Relaxed surfaces of TaNC2TcW (P3m1)

Miller indices refer to the conventional cell with roughly a = 2.9 Å, c = 17.1 Å. A slab's termination, or an adsorbate's site, needn't be the most stable one. Unless it was free, the lattice is the bulk crystal's, which may come from another functional.

A (10-10) slab (20 C, 10 N, 10 Ta, 10 Tc and 10 W atoms), relaxed in r2SCAN with the first 18 atoms held:
60
Lattice="2.9092 0 0 0 17.009 0 0 0 26.6575" pbc="T T F"
N 1.455 1.404 11.649
C 1.455 4.374 11.649
C 1.455 12.792 11.649
N 1.455 15.536 11.649
C 0 7.167 12.489
C 0 9.961 12.489
Ta 1.455 2.899 13.329
Tc 1.455 5.721 13.329
W 1.455 8.527 13.329
Tc 1.455 11.323 13.329
W 1.455 14.106 13.329
Ta 1.455 16.992 13.329
N 0 1.404 14.169
C 0 4.374 14.169
C 0 12.792 14.169
N 0 15.536 14.169
C 1.455 7.167 15.008
C 1.455 9.961 15.008
C 0 7.076 7.75
C 0 10.052 7.727
Ta 1.455 16.953 8.242
Ta 1.455 2.836 8.292
W 1.455 8.544 8.299
Tc 1.455 11.295 8.382
W 1.455 14.148 8.412
Tc 1.455 5.809 8.456
C 0 4.254 8.865
N 0 1.373 9.117
C 0 12.821 9.089
N 0 15.559 9.167
C 1.455 7.169 10.004
C 1.455 9.953 9.991
Ta 0 2.888 10.774
W 0 8.561 10.818
Tc 0 11.366 10.806
W 0 14.129 10.819
Ta 0 16.997 10.793
Tc 0 5.747 10.879
Tc 0 11.321 15.844
W 0 14.123 15.846
Ta 0 2.886 15.875
Tc 0 5.72 15.877
W 0 8.53 15.85
Ta 0 16.997 15.866
N 1.455 1.407 16.723
C 1.455 4.36 16.674
C 1.455 12.82 16.66
N 1.455 15.557 16.685
C 0 9.927 17.546
C 0 7.178 17.598
W 1.455 8.56 18.242
Tc 1.455 11.432 18.233
Tc 1.455 5.619 18.304
W 1.455 14.135 18.363
Ta 1.455 16.975 18.444
Ta 1.455 2.816 18.485
C 0 12.673 18.933
C 0 4.405 18.953
N 0 15.513 19.04
N 0 1.378 19.082

A (01-11) slab (20 C, 10 N, 10 Ta, 10 Tc and 10 W atoms), relaxed in r2SCAN with the first 22 atoms held:
60
Lattice="2.9092 0 0 -1.4546 17.1946 0 0 0 27.5487" pbc="T T F"
Tc 0 6.397 11.594
Ta 0 3.606 12.007
Ta 0 0.721 12.435
C 1.455 5.188 12.622
C 0 10.838 12.634
W 1.455 15.061 12.857
C 0 8.074 13.043
N 1.455 2.25 13.057
Tc 1.455 12.309 13.265
N 0 16.598 13.479
W 1.455 9.542 13.675
C 0 13.884 13.881
Tc 1.455 6.766 14.086
Ta 1.455 3.975 14.5
Ta 1.455 1.091 14.927
C 0 5.557 15.114
C 1.455 11.207 15.126
W 0 15.43 15.35
N 0 2.619 15.549
C 1.455 8.443 15.536
Tc 0 12.678 15.757
N 1.455 16.968 15.971
Ta 0 0.094 7.548
C 0 10.236 7.905
W 1.455 14.413 7.974
N 1.455 1.459 8.12
C 0 7.286 8.347
Tc 1.455 11.561 8.378
N 0 15.926 8.509
W 1.455 8.826 8.683
C 0 13.192 8.83
Tc 1.455 6.132 9.225
Ta 1.455 3.188 9.458
Ta 1.455 0.355 9.962
C 0 4.682 9.967
C 1.455 10.459 10.16
W 0 14.722 10.367
N 0 1.894 10.573
C 1.455 7.712 10.567
Tc 0 11.979 10.765
N 1.455 16.239 11.005
W 0 9.195 11.183
C 1.455 13.514 11.377
W 0 9.909 16.178
C 1.455 14.273 16.353
Tc 0 7.12 16.584
Ta 0 4.31 16.975
Ta 0 1.454 17.497
C 1.455 5.887 17.572
C 0 11.547 17.657
W 1.455 15.826 17.84
N 1.455 3.031 18.068
Tc 1.455 13.129 18.103
C 0 8.814 18.153
N 1.455 0.135 18.307
W 1.455 10.292 18.536
C 0 14.486 18.619
Tc 1.455 7.364 18.969
Ta 1.455 4.651 19.46
C 0 6.162 19.784

A (10-11) slab (20 C, 10 N, 10 Ta, 10 Tc and 10 W atoms), relaxed in r2SCAN with the first 23 atoms held:
60
Lattice="2.9092 0 0 1.4546 17.1946 0 0 0 27.7569" pbc="T T F"
W 2.909 13.215 11.79
Ta 2.909 16.07 12.213
C 2.909 6.105 12.435
C 1.455 11.792 12.428
Ta 1.455 1.76 12.64
C 2.909 8.869 12.844
N 1.455 14.506 12.83
Tc 1.455 4.551 13.053
N 2.909 0.158 13.252
W 1.455 7.327 13.465
C 2.909 3.096 13.687
Tc 1.455 10.094 13.874
W 1.455 12.846 14.282
Ta 1.455 15.701 14.705
C 1.455 5.736 14.927
C 2.909 11.423 14.92
Ta 2.909 1.391 15.132
C 1.455 8.5 15.336
N 2.909 14.137 15.322
Tc 2.909 4.182 15.546
N 2.909 16.984 15.744
W 2.909 6.958 15.957
C 1.455 2.727 16.179
Ta 1.455 2.186 7.68
C 2.909 6.601 7.748
C 2.909 3.672 8.024
C 2.909 9.576 8.142
N 2.909 0.836 8.306
Tc 1.455 5.181 8.303
W 1.455 7.962 8.488
Tc 1.455 10.718 8.955
W 1.455 13.594 9.413
Ta 1.455 16.429 9.637
C 2.909 12.17 9.877
C 1.455 6.436 9.996
Ta 2.909 2.124 10.109
C 1.455 9.21 10.37
N 2.909 14.903 10.357
Tc 2.909 4.949 10.722
N 1.455 0.525 10.75
W 2.909 7.722 10.99
C 1.455 3.447 11.158
Tc 2.909 10.492 11.365
Tc 2.909 9.723 16.359
W 2.909 12.494 16.771
Ta 2.909 15.33 17.172
C 1.455 11.094 17.401
C 2.909 5.371 17.49
Ta 1.455 0.966 17.736
N 1.455 13.803 17.792
Tc 1.455 3.736 17.949
C 2.909 8.103 17.857
N 1.455 16.546 18.235
W 1.455 6.643 18.332
C 2.909 2.419 18.425
Tc 1.455 9.486 18.727
W 1.455 12.139 19.275
C 2.909 10.643 19.644
Ta 1.455 14.956 19.638
N 2.909 13.497 20.105

A (01-12) slab (20 C, 10 N, 10 Ta, 10 Tc and 10 W atoms), relaxed in r2SCAN with the first 24 atoms held:
60
Lattice="2.9092 0 0 0 17.7397 0 0 0 28.1323" pbc="T T F"
N 1.455 1.585 11.863
Tc 1.455 6.201 12.247
W 0 14.956 12.281
C 1.455 10.744 12.653
N 1.455 16.565 12.68
Ta 1.455 3.495 13.049
Tc 0 12.288 13.072
C 0 5.148 13.435
C 1.455 8.064 13.447
C 1.455 13.935 13.46
Ta 1.455 0.699 13.877
W 0 9.607 13.866
N 0 2.3 14.279
Tc 0 6.916 14.663
W 1.455 15.672 14.697
C 0 11.459 15.069
N 0 17.281 15.096
Ta 0 4.211 15.465
Tc 1.455 13.004 15.487
C 1.455 5.864 15.851
C 0 8.78 15.863
C 0 14.65 15.876
Ta 0 1.415 16.293
W 1.455 10.322 16.282
W 0 13.736 7.599
N 1.455 15.185 7.967
C 1.455 9.518 8.063
Tc 0 10.919 8.367
C 1.455 12.577 8.566
C 1.455 6.642 8.91
W 0 8.221 9.023
Ta 1.455 17.076 9.094
N 0 0.772 9.468
Tc 0 5.619 9.933
W 1.455 14.298 9.889
C 0 10.037 10.262
N 0 15.885 10.287
Ta 0 2.711 10.578
Tc 1.455 11.628 10.661
C 1.455 4.257 10.856
C 0 7.362 11.044
C 0 13.221 11.048
W 1.455 8.92 11.446
Ta 0 17.712 11.467
N 1.455 3.003 16.732
Tc 1.455 7.616 17.088
W 0 16.407 17.161
N 1.455 0.351 17.497
C 1.455 12.16 17.545
Tc 0 13.755 17.741
Ta 1.455 4.883 17.872
C 1.455 15.237 18.103
C 0 6.529 18.235
C 1.455 9.501 18.398
W 0 11.014 18.568
Ta 1.455 2.111 18.697
N 0 3.759 19.109
Tc 0 8.183 19.416
Ta 0 5.557 20.276
C 1.455 7.102 20.387
